Relaxed structures from a DFT study of these cases:
- an inhibitor layer of bis(dimethylamino)dimethylsilane (bound by SiMe2(NMe2)2 + H* → SiC4H12N* + C2H7N) on amorphous Al2O3 with 7.2 OH per nm²
- a full inhibitor layer of bis(dimethylamino)dimethylsilane (bound by SiMe2(NMe2)2 + H* → SiC4H12N* + C2H7N) on amorphous Al2O3 with 7.2 OH per nm²

They can include metastable forms and reference structures, such as a clean host or a free molecule. Learned potentials proposed many of the starting structures, and made any amorphous part.

A slab (Al36H14O61), relaxed in r2SCAN+rVV10 with the first 52 atoms held:
111
Lattice="10.3634 0 0 -0.0736 10.699 0 0 0 30" pbc="T T F"
H 0.559 4.656 6
H 9.607 0.713 6.199
H 5.632 10.403 6.731
O 0.467 5.129 6.829
O 9.748 10.666 6.761
H 9.216 6.821 7.071
O 5.081 10.394 7.52
H 5.85 3.325 7.611
H 1.074 0.032 7.696
O 8.667 6.339 7.703
O 9.895 2.857 7.856
O 7.309 9.059 7.923
O 7.394 1.112 8.008
O 5.21 2.731 8.013
O 2.407 3.369 8.13
Al 9.449 4.684 8.081
Al 1.776 5.05 8.104
O 2.843 6.349 8.106
Al 8.641 10.293 8.097
O 1.708 0.529 8.281
Al 1.059 2.227 8.485
Al 5.694 1.061 8.626
O 7.882 4.029 8.639
O 9.609 8.793 8.656
Al 8.473 2.212 8.85
Al 5.698 9.097 8.78
Al 8.071 7.672 8.858
O 3.776 9.044 9.201
Al 3.864 3.176 9.336
O 0.419 4.942 9.326
O 9.387 0.712 9.424
Al 3.141 7.388 9.432
O 4.031 1.361 9.509
O 6.329 7.542 9.528
Al 2.936 10.63 9.5
O 5.972 10.427 9.972
Al 6.879 4.149 10.114
O 0.801 2.328 10.245
O 5.134 4.168 10.174
Al 10.305 8.272 10.16
O 1.593 7.613 10.329
O 9.011 7.104 10.36
O 7.605 2.534 10.503
O 2.728 4.054 10.619
Al 0.226 0.58 10.739
O 4.096 6.629 10.674
Al 0.954 4.024 10.781
O 1.936 10.629 10.955
O 7.274 5.504 11.122
Al 5.875 6.843 11.183
O 9.971 9.604 11.252
Al 4.009 4.947 11.604
Al 5.876 10.12 11.64
Al 8.895 5.928 11.706
O 10.07 4.554 11.958
Al 8.003 1.817 12.094
Al 1.991 7.277 12.08
O 9.725 1.317 12.199
O 6.367 8.453 12.194
O 4.378 10.546 12.497
O 6.865 0.555 12.585
O 2.478 5.652 12.566
O 5.235 5.975 12.62
O 0.28 7.431 12.667
Al 2.546 10.4 12.687
O 4.49 3.603 12.809
Al 10.102 9.136 12.902
O 2.745 8.532 13.066
O 7.6 3.12 13.176
O 2.297 1.443 13.297
O 8.628 5.928 13.515
O 0.887 10.242 13.526
Al 0.37 1.229 13.714
Al 3.503 2.549 13.797
Al 6.009 3.343 13.811
Al 9.707 4.35 13.835
Al 7.073 8.514 13.872
Al 5.364 0.236 14.033
O 8.821 8.61 13.953
Al 2.26 5.396 14.297
Al 5.142 6.156 14.323
O 0.225 2.891 14.365
O 5.055 1.912 14.497
Al 9.952 7.049 14.459
O 0.562 5.528 14.556
H 1.612 3.338 14.826
O 2.577 3.714 14.802
O 6.5 7.151 14.802
O 6.621 9.989 14.792
O 9.405 0.847 14.925
O 6.035 4.727 14.933
O 3.497 6.555 14.883
Al 2.85 8.348 14.936
O 3.892 9.996 14.901
Al 7.653 5.63 15.101
O 0.984 8.058 15.173
O 8.649 4.155 15.354
Al 8.027 10.664 15.685
Al 9.239 2.509 15.779
O 8.856 6.756 15.944
H 3.914 10.072 15.871
H 0.812 8.437 16.044
O 7.603 1.6 16.3
H 8.566 7.595 16.357
O 3.034 8.617 16.684
O 8.439 9.425 16.831
H 7.069 1.842 17.056
O 10.127 2.421 17.257
H 2.964 7.893 17.304
H 0.153 3.208 17.634
H 8.96 9.675 17.597

A slab (Al36C4H25NO61Si), relaxed in r2SCAN+rVV10 with the first 52 atoms held:
128
Lattice="10.3634 0 0 -0.0736 10.699 0 0 0 30" pbc="T T F"
H 0.559 4.656 6
H 9.607 0.713 6.199
H 5.632 10.403 6.731
O 0.467 5.129 6.829
O 9.748 10.666 6.761
H 9.216 6.821 7.071
O 5.081 10.394 7.52
H 5.85 3.325 7.611
H 1.074 0.032 7.696
O 8.667 6.339 7.703
O 9.895 2.857 7.856
O 7.309 9.059 7.923
O 7.394 1.112 8.008
O 5.21 2.731 8.013
O 2.407 3.369 8.13
Al 9.449 4.684 8.081
Al 1.776 5.05 8.104
O 2.843 6.349 8.106
Al 8.641 10.293 8.097
O 1.708 0.529 8.281
Al 1.059 2.227 8.485
Al 5.694 1.061 8.626
O 7.882 4.029 8.639
O 9.609 8.793 8.656
Al 8.473 2.212 8.85
Al 5.698 9.097 8.78
Al 8.071 7.672 8.858
O 3.776 9.044 9.201
Al 3.864 3.176 9.336
O 0.419 4.942 9.326
O 9.387 0.712 9.424
Al 3.141 7.388 9.432
O 4.031 1.361 9.509
O 6.329 7.542 9.528
Al 2.936 10.63 9.5
O 5.972 10.427 9.972
Al 6.879 4.149 10.114
O 0.801 2.328 10.245
O 5.134 4.168 10.174
Al 10.305 8.272 10.16
O 1.593 7.613 10.329
O 9.011 7.104 10.36
O 7.605 2.534 10.503
O 2.728 4.054 10.619
Al 0.226 0.58 10.739
O 4.096 6.629 10.674
Al 0.954 4.024 10.781
O 1.936 10.629 10.955
O 7.274 5.504 11.122
Al 5.875 6.843 11.183
O 9.971 9.604 11.252
Al 4.009 4.947 11.604
Al 5.881 10.12 11.642
Al 8.892 5.934 11.7
O 10.054 4.546 11.951
Al 8.01 1.816 12.089
Al 1.99 7.265 12.083
O 9.74 1.327 12.214
O 6.366 8.452 12.197
O 4.384 10.534 12.505
O 6.882 0.552 12.579
O 2.475 5.645 12.567
O 5.236 5.969 12.619
O 0.27 7.416 12.659
Al 2.55 10.395 12.687
O 4.511 3.566 12.77
Al 10.1 9.118 12.893
O 2.724 8.535 13.069
O 7.625 3.12 13.18
O 2.31 1.423 13.332
O 8.612 5.922 13.508
O 0.875 10.227 13.531
Al 0.398 1.207 13.712
Al 3.493 2.587 13.835
Al 6.008 3.337 13.785
Al 9.675 4.363 13.807
Al 7.064 8.515 13.879
O 8.814 8.605 13.939
Al 5.356 0.236 14.042
O 0.307 2.92 14.331
Al 2.268 5.354 14.313
Al 5.127 6.149 14.323
O 5.07 1.911 14.502
O 0.548 5.516 14.536
Al 9.956 7.042 14.457
H 1.25 3.252 14.653
O 2.625 3.738 14.803
O 6.489 7.149 14.805
O 6.632 10.005 14.799
O 9.419 0.925 14.948
O 6.041 4.719 14.918
O 3.487 6.574 14.863
Al 2.829 8.331 14.941
O 3.91 9.956 14.916
Al 7.64 5.626 15.089
O 0.961 8.065 15.193
O 8.655 4.133 15.339
Al 8.063 10.648 15.674
Al 9.187 2.52 15.876
O 8.849 6.736 15.94
H 3.93 10.033 15.884
H 0.74 8.38 16.095
H 8.54 7.59 16.317
O 7.646 1.553 16.407
O 3.043 8.524 16.706
O 8.503 9.373 16.754
H 7.067 1.751 17.142
H 9.396 9.342 17.125
H 1.049 5.962 17.201
O 10.175 2.549 17.282
H 0.336 3.326 17.475
H 2.745 5.57 17.527
H 1.657 10.669 17.587
C 1.88 6.131 17.892
Si 2.317 7.944 18.022
N 0.783 8.834 18.159
H 0.111 0.129 18.253
C 0.979 10.281 18.349
H 1.603 5.709 18.861
H 10.002 7.259 18.968
C 10.235 8.303 19.18
H 9.295 8.862 19.178
H 1.394 10.517 19.339
H 4.305 7.654 19.443
C 3.391 8.25 19.514
H 3.691 9.298 19.581
H 0.294 8.372 20.193
H 2.893 7.98 20.448
